Relaxed structures from a DFT study of S substituting for Al at the metastable form of the coincidence interface of RuAl(110) with O-terminated α-quartz SiO2(0001)

They can include metastable forms and reference structures, such as a clean host or a free molecule. Learned potentials proposed many of the starting structures, and made any amorphous part.

A periodic cell (Al65O72Ru66SSi30, net moment 6.7 μB), relaxed in r2SCAN with the first 38 atoms held:
234
Lattice="0 8.4365 0 -14.9137 0 0 -0.3775 -0.368 24.6038" pbc="T T T"
Si -12.149 1.539 21.187
Si -7.109 1.477 21.15
Si -4.589 5.694 21.161
Si -9.642 5.775 21.164
Si -2.191 1.655 21.312
Si -14.53 5.957 21.252
O -5.841 2.028 22.003
O -3.254 6.054 22.018
O -13.243 0.809 22.143
O -10.845 1.827 22.109
O -10.687 4.999 22.146
O -5.65 5.104 22.238
O -13.221 6.101 22.187
O -8.434 6.204 22.179
O -8.008 0.705 22.294
O -0.905 1.721 22.322
O -3.345 1.263 22.426
O -0.666 5.483 22.448
Al -5.066 1.272 23.49
Al -14.29 1.354 23.508
Al -2.251 5.518 23.451
Ru -9.938 3.483 23.61
Ru -6.444 3.463 23.625
Al -11.145 5.762 23.739
Ru -9.379 7.643 23.668
Ru -12.75 7.711 23.694
Ru -3.587 7.673 23.72
Al -10.987 1.09 23.755
Al -8.199 1.656 23.828
Ru -0.695 3.489 23.822
Al -8.128 5.328 23.751
Al -14.022 5.457 23.793
Ru -6.732 7.784 23.785
Al -2.129 1.328 23.922
Ru -3.637 3.45 23.909
Al -5.231 5.747 23.873
Ru -0.716 7.587 23.914
Ru -12.616 3.34 23.998
Ru -6.233 1.714 1.114
Ru -12.244 1.818 1.06
Ru -3.236 5.906 1.117
Ru -9.239 5.956 1.144
Ru -0.337 6.007 1.149
Ru -9.252 1.726 1.188
Ru -0.243 1.699 1.206
Ru -3.334 1.759 1.192
Al -7.755 3.842 1.17
Ru -12.212 5.905 1.171
Ru -6.294 5.964 1.187
Al -10.736 8.049 1.161
Al -4.747 8.052 1.207
Al -1.733 3.816 1.306
Al -13.828 3.887 1.345
Al -10.619 3.865 1.326
Al -4.842 3.865 1.262
Al -13.648 8.059 1.267
Al -7.773 8.065 1.264
Al -1.852 8.103 1.287
Al -13.686 1.728 3.334
Al -10.75 1.74 3.299
Al -7.721 1.709 3.297
Al -4.789 1.742 3.328
Al -1.793 1.723 3.305
Ru -12.221 3.844 3.348
Ru -3.276 3.834 3.326
Ru -6.289 3.85 3.318
Al -10.71 5.94 3.303
Al -4.739 5.942 3.273
Al -13.723 5.954 3.316
Al -7.78 5.972 3.305
Al -1.789 5.955 3.304
Ru -12.203 8.052 3.307
Ru -9.26 8.07 3.309
Ru -6.24 8.053 3.318
Ru -3.29 8.062 3.323
Ru -0.284 8.059 3.331
Ru -9.201 3.826 3.354
Ru -0.3 3.835 3.392
Ru -12.206 1.731 5.441
Ru -9.237 1.742 5.436
Ru -3.267 1.735 5.447
Ru -0.307 1.737 5.426
Al -4.753 3.842 5.394
Ru -12.206 5.923 5.431
Ru -9.242 5.926 5.441
Ru -6.246 5.946 5.386
Ru -0.313 5.939 5.424
Ru -3.252 5.953 5.412
Al -13.71 8.048 5.428
Al -10.737 8.051 5.415
Al -7.753 8.059 5.402
Al -4.734 8.065 5.421
Al -1.78 8.064 5.433
Ru -6.244 1.743 5.452
Al -13.683 3.833 5.491
Al -10.744 3.83 5.456
Al -7.736 3.838 5.474
Al -1.796 3.835 5.475
Al -13.727 1.65 7.43
Al -13.735 6.007 7.428
Al -4.736 5.969 7.438
Al -10.74 1.732 7.54
Al -7.727 1.721 7.525
Ru -3.309 3.837 7.534
Al -10.73 5.92 7.543
Al -7.696 5.956 7.477
Ru -12.216 8.028 7.549
Ru -9.27 8.038 7.507
Ru -6.198 8.075 7.484
Al -4.724 1.726 7.606
Al -1.767 1.75 7.574
Ru -9.224 3.832 7.621
Ru -6.219 3.829 7.574
Ru -0.245 3.844 7.604
Al -1.78 5.937 7.596
Ru -0.324 8.049 7.577
Ru -3.228 8.072 7.555
Ru -12.28 3.832 7.782
Al -7.724 8.019 9.353
Al -1.882 3.914 9.5
S -13.756 3.821 9.581
Ru -7.655 3.92 9.646
Ru -6.111 5.985 9.636
Al -13.751 8.025 9.559
Al -10.852 8.031 9.646
Al -4.689 8.139 9.614
Ru -12.273 1.685 9.688
Ru -9.243 1.655 9.662
Al -4.762 3.786 9.729
Ru -12.282 5.89 9.73
Ru -9.164 5.969 9.714
Ru -3.378 5.971 9.689
Al -1.747 8.018 9.69
Ru -6.264 1.71 9.795
Ru -0.155 1.87 9.755
Ru -15.057 5.816 9.789
Ru -3.141 1.742 9.863
Al -10.454 3.796 9.853
Ru -12.352 3.619 11.447
Ru -6.889 -0.102 11.547
Ru -10.717 5.885 11.603
Ru -9.184 8.019 11.579
Ru -10.885 1.682 11.732
Al -7.921 2.417 11.705
Al -1.87 5.659 11.693
Al -1.509 2.516 11.781
Al -13.894 1.258 11.947
Al -4.583 1.602 11.861
Al -7.228 5.7 11.874
Al -13.508 6.368 12.12
O -2.21 4.042 12.658
O -7.446 4.157 12.744
O -4.989 0.138 12.797
O -14.397 8.08 12.795
O -13.651 4.691 12.85
O -10.384 0.236 13.068
O -14.913 2.394 13.096
O -9.071 2.421 13.113
O -4.525 2.817 13.101
O -1.709 6.702 13.066
O -12.059 6.675 13.186
O -6.741 6.75 13.255
Si -3.406 3.7 13.79
Si -0.764 7.72 13.828
Si -14.066 3.555 13.939
Si -8.411 3.618 13.964
Si -5.862 7.903 13.989
Si -11.258 7.753 14.077
O -1.646 0.532 14.384
O -4.077 5.008 14.439
O -9.465 4.705 14.519
O -6.857 0.559 14.656
O -12.295 0.283 14.841
O -12.859 2.837 14.791
O -2.632 2.896 14.96
O -14.938 4.38 15.021
O -14.963 7.044 15.111
O -10.234 7.098 15.147
O -7.488 3.093 15.183
O -4.933 7.336 15.178
Si -2.057 1.543 15.595
Si -12.269 1.633 15.724
Si -4.425 5.911 15.728
Si -7.052 1.664 15.808
Si -9.589 5.753 15.757
Si -14.595 5.696 15.899
O -10.762 1.9 16.266
O -13.032 5.777 16.295
O -0.738 1.908 16.444
O -8.121 5.979 16.384
O -3.161 0.945 16.614
O -5.664 1.863 16.603
O -3.062 6.135 16.563
O -5.576 5.266 16.68
O -8.238 1.171 16.782
O -10.568 5.187 16.918
O -13.188 1.349 17.021
O -0.544 5.585 17.246
Si -9.695 1.437 17.415
Si -6.995 5.481 17.444
Si -4.48 1.243 17.502
Si -12.034 5.48 17.534
Si -14.667 1.481 17.638
Si -2.073 5.656 17.733
O -10.115 0.044 18.123
O -4.926 -0.154 18.165
O -7.44 4.098 18.166
O -2.491 4.188 18.234
O -15.182 0.088 18.273
O -12.559 4.177 18.329
O -9.596 2.616 18.518
O -6.878 6.62 18.587
O -12.009 6.734 18.555
O -4.19 2.285 18.709
O -14.63 2.599 18.805
O -2.107 6.716 18.952
Si -8.514 3.559 19.264
Si -5.93 7.713 19.294
Si -11.047 7.824 19.27
Si -3.426 3.532 19.364
Si -13.575 3.636 19.46
Si -1.127 7.881 19.477
O -6.797 0.474 19.926
O -11.915 0.581 19.912
O -4.433 4.639 19.942
O -9.248 4.823 19.928
O -14.427 4.847 20.102
O -2.068 0.549 20.169
O -7.825 2.745 20.464
O -10.218 7.121 20.462
O -5.097 7.071 20.503
O -12.745 2.939 20.645
O -2.505 3.062 20.617
O -15.023 7.333 20.599

A slab (Al65O72Ru66SSi30, net moment 6.7 μB), relaxed in r2SCAN with the first 38 atoms held:
234
Lattice="0 8.4365 0 -14.9137 0 0 0 0 36.83" pbc="T T F"
Si -7.109 1.477 15.143
Si -12.149 1.539 15.18
Si -4.589 5.694 15.153
Si -9.642 5.775 15.157
Si -14.53 5.957 15.245
Si -2.191 1.655 15.305
O -5.841 2.028 15.995
O -3.254 6.054 16.011
O -13.243 0.809 16.136
O -10.845 1.827 16.102
O -10.687 4.999 16.139
O -5.65 5.104 16.231
O -13.221 6.101 16.18
O -8.434 6.204 16.172
O -8.008 0.705 16.287
O -0.905 1.721 16.315
O -3.345 1.263 16.419
O -0.666 5.483 16.441
Al -2.251 5.518 17.443
Al -5.066 1.272 17.483
Al -14.29 1.354 17.501
Ru -9.938 3.483 17.603
Ru -6.444 3.463 17.618
Al -10.987 1.09 17.748
Al -8.128 5.328 17.744
Al -11.145 5.762 17.732
Ru -9.379 7.643 17.661
Ru -12.75 7.711 17.687
Ru -3.587 7.673 17.713
Al -8.199 1.656 17.82
Ru -0.695 3.489 17.815
Al -14.022 5.457 17.786
Ru -6.732 7.784 17.778
Al -2.129 1.328 17.915
Ru -3.637 3.45 17.902
Al -5.231 5.747 17.865
Ru -0.716 7.587 17.907
Ru -12.616 3.34 17.99
O -3.821 2.891 6.539
O -10.697 7.765 6.498
O -8.729 2.83 6.587
O -1.264 7.031 6.572
O -6.331 7.067 6.593
O -13.501 3.03 6.667
O -9.626 2.008 7.65
O -4.758 2.113 7.599
O -12.022 5.122 7.564
O -2.283 6.342 7.617
O -7.225 6.279 7.683
O -12.547 6.457 7.763
Si -13.15 3.913 7.931
Si -11.302 7.562 7.98
Si -8.735 3.275 8.14
Si -3.82 3.349 8.089
Si -6.302 7.538 8.138
Si -1.307 7.548 8.104
O -1.893 0.547 8.483
O -12.094 0.375 8.634
O -4.467 4.713 8.588
O -6.962 0.451 8.655
O -9.455 4.582 8.675
O -14.402 4.664 8.665
O -12.459 2.994 9.1
O -7.483 2.982 9.123
O -2.606 3 9.09
O -10.189 7.079 9.072
O -5.05 7.221 9.111
O -0.147 7.214 9.166
Si -12.057 1.569 9.707
Si -2.029 1.614 9.683
Si -4.546 5.822 9.748
Si -6.996 1.593 9.787
Si -14.494 5.814 9.769
Si -9.588 5.757 9.759
O -10.559 1.693 10.327
O -0.613 1.909 10.381
O -8.134 6.031 10.434
O -5.542 1.826 10.461
O -13.071 6.061 10.486
O -3.116 6.084 10.458
O -3.045 1.029 10.81
O -8.038 1.142 10.942
O -13.061 1.202 10.948
O -5.604 5.308 10.86
O -0.609 5.371 10.948
O -10.58 5.28 10.956
Si -9.539 1.323 11.506
Si -4.47 1.253 11.524
Si -7.06 5.506 11.522
Si -14.528 1.446 11.557
Si -12.029 5.562 11.596
Si -2.059 5.598 11.579
O -4.972 8.287 12.148
O -7.489 4.096 12.196
O -2.526 4.18 12.2
O -9.948 8.375 12.236
O -0.193 0.1 12.255
O -12.523 4.219 12.347
O -9.569 2.527 12.595
O -4.3 2.311 12.748
O -14.514 2.571 12.731
O -6.953 6.622 12.693
O -11.963 6.727 12.717
O -2 6.704 12.778
Si -8.537 3.542 13.297
Si -3.447 3.536 13.341
Si -5.948 7.715 13.303
Si -10.984 7.83 13.339
Si -13.544 3.64 13.443
Si -1.098 7.883 13.409
O -6.798 0.495 13.923
O -11.862 0.62 13.9
O -4.43 4.652 13.943
O -9.295 4.821 13.919
O -14.432 4.823 14.111
O -2.048 0.527 14.165
O -7.826 2.78 14.525
O -5.09 7.086 14.512
O -2.516 3.05 14.593
O -10.201 7.172 14.586
O -0.129 7.316 14.581
O -12.749 2.947 14.667
Ru -6.612 1.346 19.706
Ru -12.63 1.454 19.654
Ru -3.616 5.541 19.72
Ru -9.62 5.59 19.74
Ru -0.726 5.642 19.749
Al -11.117 7.683 19.75
Ru -0.627 1.336 19.805
Ru -9.633 1.36 19.78
Ru -3.712 1.393 19.792
Al -8.131 3.476 19.764
Ru -12.596 5.538 19.767
Ru -6.673 5.599 19.783
Al -5.125 7.686 19.807
Al -14.216 3.522 19.939
Al -11 3.501 19.915
Al -5.219 3.5 19.858
Al -2.125 3.451 19.903
Al -14.036 7.693 19.86
Al -8.156 7.698 19.858
Al -2.236 7.738 19.887
Al -8.106 1.348 21.872
Al -14.081 1.366 21.926
Al -11.144 1.38 21.881
Al -5.173 1.373 21.915
Al -2.175 1.358 21.909
Ru -12.611 3.484 21.934
Ru -9.587 3.463 21.938
Ru -6.665 3.484 21.918
Ru -3.665 3.469 21.94
Al -14.121 5.591 21.905
Al -11.098 5.575 21.897
Al -8.16 5.604 21.895
Al -5.125 5.578 21.876
Al -2.181 5.591 21.923
Ru -12.589 7.689 21.894
Ru -9.651 7.704 21.902
Ru -6.631 7.686 21.912
Ru -3.675 7.696 21.93
Ru -0.672 7.696 21.934
Ru -0.697 3.474 21.988
Ru -12.608 1.366 24.014
Ru -9.632 1.376 23.993
Ru -6.642 1.372 24.016
Ru -3.656 1.371 24.037
Ru -0.688 1.375 24.039
Al -11.126 3.478 24.034
Al -5.142 3.471 24.043
Ru -12.617 5.582 24.003
Ru -9.623 5.573 24.018
Ru -6.635 5.573 23.993
Ru -3.661 5.584 24.034
Ru -0.691 5.577 24.039
Al -14.095 7.694 24.03
Al -11.133 7.69 24.02
Al -8.147 7.693 23.994
Al -5.146 7.696 24.021
Al -2.166 7.695 24.04
Al -14.093 3.476 24.074
Al -8.122 3.474 24.058
Al -2.193 3.474 24.097
Al -14.114 1.369 26.116
Al -11.121 1.372 26.085
Al -8.135 1.351 26.063
Al -5.144 1.372 26.122
Al -14.109 5.583 26.114
Al -11.132 5.575 26.075
Al -8.088 5.59 26.09
Al -5.18 5.577 26.101
Ru -9.657 7.684 26.115
Ru -6.633 7.696 26.089
Ru -3.666 7.688 26.134
Al -2.177 1.369 26.164
Ru -12.59 3.469 26.173
Ru -9.576 3.481 26.195
Ru -6.665 3.462 26.198
Ru -3.688 3.492 26.212
Ru -0.685 3.489 26.205
Al -2.186 5.589 26.18
Ru -12.62 7.698 26.152
Ru -0.673 7.682 26.15
Al -8.153 7.71 28.053
Ru -9.647 1.34 28.203
Ru -6.671 1.354 28.222
Al -2.163 3.415 28.231
Al -14.093 3.486 28.229
Ru -12.578 5.56 28.235
Ru -9.649 5.622 28.192
Al -14.081 7.676 28.222
Al -5.148 7.66 28.17
Al -2.187 7.72 28.156
Ru -12.586 1.39 28.268
Al -10.994 3.474 28.272
Al -5.218 3.477 28.294
Ru -6.627 5.619 28.305
Ru -3.689 5.589 28.338
Al -11.216 7.702 28.268
Ru -3.717 1.349 28.372
Ru -0.641 1.32 28.361
Ru -8.096 3.484 28.406
Ru -0.693 5.636 28.423
S -2.263 4.996 30.015
Al -5.271 0.951 30.227
Al -2.171 1.425 30.174
Al -8.203 1.53 30.23
Ru -6.975 7.583 30.169
Ru -9.538 7.692 30.234
Ru -11.046 1.286 30.271
Al -14.028 1.694 30.291
Ru -12.365 3.477 30.32
Al -13.922 5.345 30.276
Al -8.291 5.275 30.263
Ru -11.038 5.688 30.257

A slab (Al65O72Ru66SSi30, net moment 6.8 μB), relaxed in r2SCAN with the first 38 atoms held:
234
Lattice="0 8.4365 0 -14.9137 0 0 0 0 36.83" pbc="T T F"
Si -7.109 1.477 15.143
Si -12.149 1.539 15.18
Si -4.589 5.694 15.153
Si -9.642 5.775 15.157
Si -14.53 5.957 15.245
Si -2.191 1.655 15.305
O -5.841 2.028 15.995
O -3.254 6.054 16.011
O -13.243 0.809 16.136
O -10.845 1.827 16.102
O -10.687 4.999 16.139
O -5.65 5.104 16.231
O -13.221 6.101 16.18
O -8.434 6.204 16.172
O -8.008 0.705 16.287
O -0.905 1.721 16.315
O -3.345 1.263 16.419
O -0.666 5.483 16.441
Al -2.251 5.518 17.443
Al -5.066 1.272 17.483
Al -14.29 1.354 17.501
Ru -9.938 3.483 17.603
Ru -6.444 3.463 17.618
Al -10.987 1.09 17.748
Al -8.128 5.328 17.744
Al -11.145 5.762 17.732
Ru -9.379 7.643 17.661
Ru -12.75 7.711 17.687
Ru -3.587 7.673 17.713
Al -8.199 1.656 17.82
Ru -0.695 3.489 17.815
Al -14.022 5.457 17.786
Ru -6.732 7.784 17.778
Al -2.129 1.328 17.915
Ru -3.637 3.45 17.902
Al -5.231 5.747 17.865
Ru -0.716 7.587 17.907
Ru -12.616 3.34 17.99
O -3.821 2.892 6.539
O -10.694 7.762 6.499
O -8.731 2.83 6.587
O -1.264 7.031 6.573
O -6.33 7.068 6.593
O -13.498 3.031 6.667
O -4.759 2.113 7.599
O -12.022 5.125 7.561
O -2.284 6.342 7.618
O -9.629 2.009 7.651
O -7.225 6.28 7.682
O -12.546 6.46 7.764
Si -13.148 3.915 7.93
Si -11.301 7.564 7.981
Si -8.737 3.276 8.14
Si -3.821 3.35 8.089
Si -6.302 7.539 8.138
Si -1.308 7.548 8.105
O -1.893 0.548 8.483
O -12.092 0.378 8.632
O -4.468 4.713 8.588
O -6.962 0.453 8.654
O -9.457 4.584 8.674
O -14.4 4.666 8.664
O -12.456 2.998 9.1
O -7.486 2.982 9.124
O -2.607 3.001 9.09
O -10.189 7.08 9.075
O -5.052 7.221 9.112
O -0.148 7.215 9.167
Si -12.056 1.571 9.706
Si -2.03 1.615 9.683
Si -4.547 5.823 9.748
Si -6.998 1.594 9.787
Si -14.495 5.814 9.769
Si -9.589 5.758 9.76
O -10.56 1.695 10.328
O -0.614 1.909 10.382
O -8.134 6.03 10.435
O -5.543 1.827 10.461
O -13.072 6.061 10.488
O -3.117 6.085 10.458
O -3.047 1.03 10.809
O -8.038 1.141 10.942
O -13.062 1.203 10.946
O -5.604 5.308 10.861
O -0.61 5.37 10.946
O -10.581 5.28 10.956
Si -9.539 1.323 11.506
Si -4.471 1.254 11.524
Si -7.06 5.505 11.523
Si -14.528 1.447 11.556
Si -12.03 5.562 11.597
Si -2.06 5.598 11.579
O -4.973 8.287 12.148
O -7.488 4.095 12.197
O -2.527 4.18 12.199
O -9.949 8.375 12.235
O -0.192 0.1 12.255
O -12.522 4.218 12.347
O -9.568 2.526 12.597
O -4.301 2.311 12.748
O -14.515 2.571 12.731
O -6.953 6.622 12.694
O -11.963 6.725 12.718
O -1.999 6.704 12.777
Si -8.537 3.542 13.298
Si -3.448 3.535 13.341
Si -5.948 7.715 13.303
Si -10.984 7.83 13.34
Si -13.544 3.64 13.443
Si -1.097 7.883 13.409
O -6.798 0.495 13.923
O -11.863 0.62 13.9
O -4.43 4.652 13.942
O -9.295 4.821 13.919
O -14.431 4.824 14.111
O -2.047 0.527 14.164
O -7.825 2.781 14.526
O -5.09 7.087 14.512
O -2.516 3.05 14.592
O -10.2 7.173 14.587
O -0.129 7.316 14.581
O -12.749 2.947 14.667
Ru -6.614 1.346 19.707
Ru -12.63 1.454 19.655
Ru -3.617 5.539 19.721
Ru -9.62 5.59 19.741
Ru -0.625 1.333 19.807
Ru -9.635 1.359 19.781
Ru -3.714 1.391 19.791
Al -8.136 3.475 19.764
Ru -12.594 5.537 19.768
Ru -6.676 5.598 19.783
Ru -0.724 5.639 19.753
Al -11.118 7.683 19.752
Al -5.128 7.684 19.804
Al -2.122 3.449 19.901
Al -14.213 3.521 19.939
Al -11 3.5 19.916
Al -5.222 3.499 19.858
Al -14.033 7.69 19.858
Al -8.158 7.697 19.857
Al -2.235 7.735 19.884
Al -8.114 1.345 21.876
Al -14.078 1.363 21.93
Al -11.139 1.377 21.888
Al -5.175 1.372 21.914
Al -2.174 1.354 21.903
Ru -12.608 3.478 21.938
Ru -9.589 3.463 21.942
Ru -6.673 3.481 21.917
Ru -3.665 3.466 21.934
Al -14.111 5.587 21.906
Al -11.099 5.573 21.901
Al -8.165 5.604 21.903
Al -5.132 5.573 21.873
Al -2.178 5.588 21.925
Ru -12.59 7.687 21.897
Ru -9.652 7.701 21.902
Ru -6.634 7.685 21.912
Ru -3.677 7.691 21.924
Ru -0.668 7.69 21.929
Ru -0.693 3.471 21.988
Ru -12.604 1.36 24.026
Ru -9.633 1.376 24.006
Ru -6.65 1.371 24.016
Ru -3.655 1.36 24.025
Ru -0.688 1.364 24.033
Al -11.125 3.473 24.047
Al -5.148 3.466 24.027
Ru -12.61 5.576 24.015
Ru -9.634 5.572 24.034
Ru -6.642 5.57 23.997
Ru -3.668 5.583 24.024
Ru -0.676 5.574 24.038
Al -14.09 7.689 24.034
Al -11.131 7.687 24.018
Al -8.156 7.689 23.996
Al -5.147 7.693 24.012
Al -2.164 7.683 24.027
Al -14.081 3.465 24.071
Al -8.138 3.475 24.068
Al -2.192 3.473 24.08
Al -14.108 1.356 26.118
Al -11.126 1.374 26.103
Al -8.139 1.356 26.076
Al -5.148 1.368 26.113
Al -14.078 5.576 26.139
Al -11.146 5.571 26.131
Al -8.1 5.592 26.104
Al -5.18 5.574 26.101
Ru -9.669 7.684 26.118
Ru -6.627 7.692 26.078
Ru -3.653 7.691 26.121
Ru -0.687 7.682 26.136
Al -2.178 1.366 26.16
Ru -12.592 3.478 26.192
Ru -9.587 3.488 26.226
Ru -6.668 3.465 26.183
Ru -3.69 3.469 26.164
Ru -0.679 3.465 26.164
Al -2.184 5.568 26.169
Ru -12.611 7.68 26.155
Al -8.141 7.727 28.018
Al -5.127 7.669 28.149
Ru -9.648 1.349 28.227
Ru -6.652 1.355 28.221
Al -14.116 3.463 28.235
Al -2.17 3.483 28.187
Ru -9.662 5.63 28.233
Al -14.086 7.7 28.192
Al -2.206 7.662 28.172
Ru -0.671 1.321 28.34
Ru -12.588 1.369 28.278
Al -11.03 3.484 28.306
Al -5.242 3.477 28.287
Ru -3.762 5.546 28.257
Ru -6.658 5.637 28.325
Ru -0.664 5.597 28.261
Al -11.222 7.692 28.284
Ru -3.707 1.386 28.351
Ru -8.084 3.496 28.414
Ru -12.652 5.569 28.454
Al -2.23 5.566 30.081
Ru -6.935 7.571 30.138
Al -5.229 0.935 30.224
Al -2.186 1.336 30.172
Al -8.156 1.602 30.223
Ru -9.404 7.731 30.215
Ru -11.034 1.358 30.294
Al -14.057 1.551 30.258
Ru -12.502 3.404 30.29
Al -8.286 5.231 30.302
Ru -10.85 5.866 30.406
S -13.07 5.58 30.749

A slab (Al65O72Ru66SSi30, net moment 6.8 μB), relaxed in r2SCAN with the first 38 atoms held:
234
Lattice="0 8.4365 0 -14.9137 0 0 0 0 36.83" pbc="T T F"
Si -7.109 1.477 15.143
Si -12.149 1.539 15.18
Si -4.589 5.694 15.153
Si -9.642 5.775 15.157
Si -14.53 5.957 15.245
Si -2.191 1.655 15.305
O -5.841 2.028 15.995
O -3.254 6.054 16.011
O -13.243 0.809 16.136
O -10.845 1.827 16.102
O -10.687 4.999 16.139
O -5.65 5.104 16.231
O -13.221 6.101 16.18
O -8.434 6.204 16.172
O -8.008 0.705 16.287
O -0.905 1.721 16.315
O -3.345 1.263 16.419
O -0.666 5.483 16.441
Al -2.251 5.518 17.443
Al -5.066 1.272 17.483
Al -14.29 1.354 17.501
Ru -9.938 3.483 17.603
Ru -6.444 3.463 17.618
Al -10.987 1.09 17.748
Al -8.128 5.328 17.744
Al -11.145 5.762 17.732
Ru -9.379 7.643 17.661
Ru -12.75 7.711 17.687
Ru -3.587 7.673 17.713
Al -8.199 1.656 17.82
Ru -0.695 3.489 17.815
Al -14.022 5.457 17.786
Ru -6.732 7.784 17.778
Al -2.129 1.328 17.915
Ru -3.637 3.45 17.902
Al -5.231 5.747 17.865
Ru -0.716 7.587 17.907
Ru -12.616 3.34 17.99
O -3.821 2.892 6.539
O -10.695 7.763 6.499
O -8.731 2.83 6.587
O -1.263 7.032 6.572
O -6.33 7.067 6.593
O -13.501 3.03 6.667
O -4.758 2.113 7.598
O -12.022 5.123 7.562
O -2.283 6.342 7.616
O -9.629 2.009 7.65
O -7.225 6.279 7.683
O -12.546 6.458 7.764
Si -13.149 3.913 7.93
Si -11.302 7.563 7.98
Si -8.737 3.276 8.14
Si -3.821 3.35 8.088
Si -6.301 7.538 8.137
Si -1.307 7.548 8.104
O -1.893 0.547 8.483
O -12.093 0.376 8.633
O -4.467 4.713 8.588
O -6.962 0.452 8.654
O -9.456 4.584 8.674
O -14.401 4.665 8.665
O -12.458 2.995 9.1
O -7.485 2.982 9.123
O -2.607 3.001 9.089
O -10.189 7.08 9.073
O -5.05 7.221 9.111
O -0.147 7.215 9.167
Si -12.057 1.57 9.706
Si -2.03 1.615 9.683
Si -4.546 5.823 9.748
Si -6.997 1.593 9.786
Si -14.494 5.814 9.769
Si -9.589 5.757 9.759
O -10.56 1.693 10.327
O -0.614 1.909 10.382
O -8.134 6.031 10.434
O -5.543 1.826 10.461
O -13.071 6.061 10.487
O -3.116 6.084 10.457
O -3.046 1.03 10.809
O -8.038 1.141 10.942
O -13.062 1.202 10.947
O -5.604 5.308 10.86
O -0.609 5.371 10.947
O -10.581 5.28 10.956
Si -9.539 1.323 11.506
Si -4.47 1.254 11.524
Si -7.06 5.506 11.522
Si -14.528 1.446 11.556
Si -12.029 5.562 11.597
Si -2.06 5.598 11.579
O -4.973 8.287 12.148
O -7.488 4.095 12.196
O -2.526 4.18 12.2
O -9.948 8.375 12.236
O -0.193 0.1 12.255
O -12.523 4.219 12.346
O -9.568 2.527 12.596
O -4.3 2.311 12.747
O -14.515 2.57 12.732
O -6.953 6.622 12.693
O -11.963 6.726 12.718
O -2 6.704 12.777
Si -8.537 3.542 13.297
Si -3.447 3.536 13.341
Si -5.948 7.715 13.303
Si -10.984 7.83 13.34
Si -13.544 3.64 13.443
Si -1.098 7.883 13.409
O -6.798 0.495 13.923
O -11.862 0.62 13.9
O -4.43 4.652 13.942
O -9.295 4.821 13.919
O -14.431 4.823 14.111
O -2.048 0.527 14.165
O -7.825 2.78 14.526
O -5.09 7.087 14.511
O -2.516 3.05 14.593
O -10.2 7.173 14.587
O -0.129 7.316 14.581
O -12.749 2.947 14.667
Ru -6.611 1.346 19.706
Ru -12.63 1.455 19.654
Ru -3.617 5.54 19.721
Ru -9.619 5.591 19.74
Ru -0.627 1.335 19.805
Ru -9.633 1.36 19.78
Ru -3.713 1.392 19.791
Al -8.132 3.476 19.764
Ru -12.595 5.538 19.766
Ru -6.673 5.599 19.782
Ru -0.727 5.64 19.751
Al -11.117 7.683 19.751
Al -5.125 7.684 19.807
Al -2.125 3.449 19.902
Al -14.217 3.522 19.939
Al -10.999 3.501 19.915
Al -5.219 3.5 19.859
Al -14.037 7.692 19.859
Al -8.155 7.698 19.858
Al -2.236 7.736 19.888
Al -8.105 1.347 21.872
Al -14.086 1.366 21.925
Al -11.142 1.379 21.879
Al -5.169 1.373 21.916
Al -2.176 1.357 21.903
Ru -12.612 3.482 21.934
Ru -9.585 3.465 21.939
Ru -6.665 3.481 21.918
Ru -3.665 3.469 21.939
Al -14.119 5.591 21.902
Al -11.1 5.576 21.895
Al -8.154 5.604 21.897
Al -5.129 5.576 21.875
Al -2.183 5.591 21.929
Ru -12.591 7.69 21.894
Ru -9.649 7.703 21.902
Ru -6.629 7.687 21.914
Ru -3.675 7.692 21.931
Ru -0.674 7.692 21.934
Ru -0.698 3.474 21.988
Ru -12.611 1.366 24.011
Ru -9.628 1.378 23.988
Ru -6.637 1.371 24.018
Ru -3.653 1.367 24.034
Ru -0.695 1.375 24.033
Al -11.127 3.479 24.033
Al -5.142 3.468 24.041
Ru -12.618 5.582 24
Ru -9.622 5.574 24.017
Ru -6.631 5.573 24.001
Ru -3.671 5.582 24.037
Ru -0.688 5.574 24.04
Al -14.1 7.694 24.034
Al -11.133 7.69 24.015
Al -8.143 7.692 23.997
Al -5.145 7.695 24.025
Al -2.168 7.686 24.041
Al -14.094 3.471 24.075
Al -8.117 3.476 24.06
Al -2.194 3.479 24.097
Al -14.12 1.366 26.11
Al -11.118 1.379 26.069
Al -8.131 1.354 26.056
Al -5.137 1.367 26.134
Al -14.11 5.585 26.108
Al -11.133 5.581 26.077
Al -8.091 5.593 26.091
Al -5.168 5.574 26.123
Ru -12.618 7.697 26.147
Ru -9.658 7.689 26.108
Ru -6.627 7.69 26.097
Ru -3.665 7.705 26.139
Al -2.179 1.362 26.176
Ru -12.589 3.481 26.172
Ru -9.574 3.487 26.193
Ru -6.657 3.469 26.201
Ru -3.685 3.456 26.207
Ru -0.689 3.463 26.206
Al -2.192 5.579 26.168
Ru -0.682 7.703 26.154
Al -8.163 7.724 28.046
Ru -9.65 1.35 28.187
Ru -12.58 1.4 28.227
Ru -6.667 1.36 28.198
Al -14.097 3.469 28.221
Ru -9.656 5.633 28.193
Al -14.082 7.714 28.211
Al -5.126 7.683 28.193
Al -2.207 7.651 28.179
Al -10.991 3.49 28.27
Al -5.206 3.477 28.308
Al -2.172 3.532 28.252
Ru -12.579 5.567 28.256
Ru -6.659 5.635 28.324
Ru -3.733 5.576 28.302
Ru -0.634 5.63 28.338
Al -11.217 7.703 28.26
Ru -0.695 1.31 28.407
Ru -8.093 3.504 28.402
Ru -3.646 1.351 28.463
S -2.12 1.994 30.104
Al -2.215 5.519 30.137
Al -5.351 0.974 30.217
Al -8.209 1.54 30.207
Ru -6.999 7.573 30.162
Ru -9.549 7.697 30.23
Ru -11.055 1.294 30.251
Al -13.93 1.626 30.265
Ru -12.375 3.497 30.313
Al -14.039 5.275 30.264
Al -8.325 5.269 30.279
Ru -11.046 5.694 30.262
